Relaxed structures: I4/mmm MoSi2(001) on Fm-3m RbF(100)

8 cells of MoSi2(001) on 5 of RbF(100), with [1-10] along [01-3]; the film is strained by −2.3% and −2.3% in the plane and +1.2% along its normal. The learned potential PET-MAD placed the film on the substrate, for up to three pairs of terminations. DFT then relaxed up to 6 Å on each side of the interface, with the rest of the substrate held and the rest of the film rigid, and the same atoms of each slab alone.

The interface (35 F, 24 Mo, 35 Rb and 48 Si atoms), relaxed in r2SCAN+rVV10:
142
Lattice="3.9514 7.9028 0 -7.9028 3.9514 0 0 0 44.8" pbc="T T F"
Rb 0 0.001 7.186
F -1.976 1.975 7.239
Rb -3.951 3.952 7.186
Rb 0 3.952 7.186
F -5.927 5.926 7.239
F -1.976 5.927 7.239
F 1.975 5.926 7.239
Rb -3.951 7.904 7.186
Rb 0 7.904 7.186
F -1.976 9.878 7.239
F 0.001 0.005 9.96
Rb -1.966 1.984 9.99
F -3.951 3.956 9.96
F 0.001 3.956 9.96
Rb -5.917 5.936 9.99
Rb -1.966 5.936 9.99
Rb 1.985 5.936 9.99
F -3.951 7.907 9.96
F 0.001 7.907 9.96
Rb -1.966 9.887 9.99
Rb 0 0 12.785
F -1.976 1.976 12.785
Rb -3.951 3.951 12.785
Rb 0 3.951 12.785
F -5.927 5.927 12.785
F -1.976 5.927 12.785
F 1.976 5.927 12.785
Rb -3.951 7.903 12.785
Rb 0 7.903 12.785
F -1.976 9.879 12.785
F 0 0 15.579
Rb -1.976 1.976 15.579
F -3.951 3.951 15.579
F 0 3.951 15.579
Rb -5.927 5.927 15.579
Rb -1.976 5.927 15.579
Rb 1.976 5.927 15.579
F -3.951 7.903 15.579
F 0 7.903 15.579
Rb -1.976 9.879 15.579
Rb 0 0 18.374
F -1.976 1.976 18.374
Rb -3.951 3.951 18.374
Rb 0 3.951 18.374
F -5.927 5.927 18.374
F -1.976 5.927 18.374
F 1.976 5.927 18.374
Rb -3.951 7.903 18.374
Rb 0 7.903 18.374
F -1.976 9.879 18.374
Rb -1.977 1.995 21.136
Rb -5.918 5.934 21.103
Rb -1.948 5.923 21.14
Rb 1.997 5.949 21.138
F 0.011 7.912 21.138
Rb -1.977 9.871 21.139
F 0.054 3.927 21.224
F -7.858 3.999 21.218
F -3.981 3.994 21.215
F -3.975 7.867 21.222
F -1.867 1.971 23.788
F 1.981 5.87 23.793
F -2.025 5.96 23.795
F -1.931 9.977 23.794
Rb 0.015 7.91 23.938
Rb -3.792 3.85 24.066
Rb -0.086 4.077 24.096
Rb 3.858 7.8 24.081
Rb -3.817 8.047 24.081
F -5.836 6.088 25.641
Si -0.917 1.174 27.317
Si -4.867 3.107 27.325
Si -1.887 4.122 27.34
Si 1.098 5.134 27.319
Si -5.836 6.09 27.316
Si -2.841 7.065 27.324
Si -3.858 10.038 27.342
Si 0.096 8.073 27.381
Mo -2.881 2.14 28.634
Mo 0.097 3.135 28.583
Mo -6.826 4.121 28.585
Mo -3.863 5.104 28.587
Mo -0.884 6.098 28.634
Mo 2.066 7.093 28.633
Mo -4.843 8.064 28.584
Mo -1.878 9.048 28.636
Si -0.891 1.164 29.873
Si -4.855 3.135 29.876
Si -1.882 4.12 29.881
Si 1.09 5.103 29.873
Si -5.835 6.094 29.905
Si -2.874 7.074 29.875
Si 0.095 8.07 29.905
Si -3.859 10.045 29.881
Si -2.872 2.143 31.199
Si 0.092 3.133 31.2
Si -6.824 4.117 31.2
Si -3.856 5.104 31.2
Si -0.892 6.094 31.2
Si 2.07 7.083 31.2
Si -4.844 8.071 31.199
Si -1.882 9.055 31.201
Mo -0.894 1.154 32.527
Mo -4.845 3.13 32.527
Mo -1.882 4.118 32.527
Mo 1.082 5.106 32.527
Mo -5.833 6.094 32.527
Mo -2.87 7.082 32.527
Mo 0.094 8.069 32.527
Mo -3.858 10.045 32.527
Si -2.87 2.142 33.819
Si 0.093 3.13 33.819
Si -6.822 4.117 33.819
Si -3.858 5.105 33.819
Si -0.894 6.093 33.819
Si 2.069 7.081 33.819
Si -4.846 8.069 33.819
Si -1.882 9.057 33.819
Si -0.89 1.155 35.138
Si -4.841 3.13 35.138
Si -1.877 4.118 35.138
Si 1.086 5.106 35.138
Si -5.829 6.094 35.138
Si -2.865 7.082 35.138
Si 0.098 8.069 35.138
Si -3.853 10.045 35.138
Mo -2.865 2.143 36.387
Mo 0.098 3.131 36.387
Mo -6.816 4.119 36.387
Mo -3.853 5.107 36.387
Mo -0.889 6.095 36.387
Mo 2.074 7.082 36.387
Mo -4.841 8.07 36.387
Mo -1.877 9.058 36.387
Si -0.888 1.154 37.677
Si -4.839 3.13 37.677
Si -1.876 4.118 37.677
Si 1.088 5.106 37.677
Si -5.827 6.093 37.677
Si -2.864 7.081 37.677
Si 0.1 8.069 37.677
Si -3.852 10.045 37.677

The strained slab of I4/mmm MoSi2(001) alone (24 Mo and 48 Si atoms), relaxed in r2SCAN+rVV10:
72
Lattice="3.9514 7.9028 0 -7.9028 3.9514 0 0 0 24" pbc="T T F"
Si -0.891 1.158 6.83
Si -4.842 3.133 6.83
Si -1.879 4.121 6.83
Si 1.085 5.109 6.83
Si -5.83 6.097 6.83
Si -2.866 7.085 6.83
Si 0.097 8.072 6.83
Si -3.854 10.048 6.83
Mo -2.867 2.145 8.085
Mo 0.097 3.133 8.085
Mo -6.818 4.121 8.085
Mo -3.854 5.109 8.085
Mo -0.891 6.097 8.085
Mo 2.073 7.085 8.085
Mo -4.842 8.072 8.085
Mo -1.879 9.06 8.085
Si -0.891 1.158 9.361
Si -4.842 3.133 9.361
Si -1.879 4.121 9.361
Si 1.085 5.109 9.361
Si -5.83 6.097 9.361
Si -2.867 7.085 9.361
Si 0.097 8.072 9.361
Si -3.855 10.048 9.361
Si -2.868 2.146 10.675
Si 0.095 3.133 10.675
Si -6.819 4.121 10.675
Si -3.856 5.109 10.675
Si -0.892 6.097 10.675
Si 2.071 7.085 10.675
Si -4.844 8.073 10.675
Si -1.88 9.06 10.675
Mo -0.892 1.158 12.001
Mo -4.844 3.134 12.001
Mo -1.88 4.121 12.001
Mo 1.083 5.109 12.001
Mo -5.832 6.097 12.001
Mo -2.868 7.085 12.001
Mo 0.095 8.073 12.001
Mo -3.856 10.049 12.001
Si -2.869 2.145 13.293
Si 0.095 3.133 13.293
Si -6.82 4.121 13.293
Si -3.857 5.109 13.293
Si -0.893 6.097 13.293
Si 2.071 7.084 13.293
Si -4.844 8.072 13.293
Si -1.881 9.06 13.293
Si -0.888 1.158 14.612
Si -4.84 3.134 14.612
Si -1.876 4.122 14.612
Si 1.088 5.109 14.612
Si -5.827 6.097 14.612
Si -2.864 7.085 14.612
Si 0.1 8.073 14.612
Si -3.852 10.049 14.612
Mo -2.864 2.147 15.861
Mo 0.1 3.135 15.861
Mo -6.815 4.122 15.861
Mo -3.852 5.11 15.861
Mo -0.888 6.098 15.861
Mo 2.076 7.086 15.861
Mo -4.839 8.074 15.861
Mo -1.876 9.062 15.861
Si -0.886 1.158 17.151
Si -4.838 3.133 17.151
Si -1.874 4.121 17.151
Si 1.089 5.109 17.151
Si -5.826 6.097 17.151
Si -2.862 7.085 17.151
Si 0.101 8.073 17.151
Si -3.85 10.048 17.151
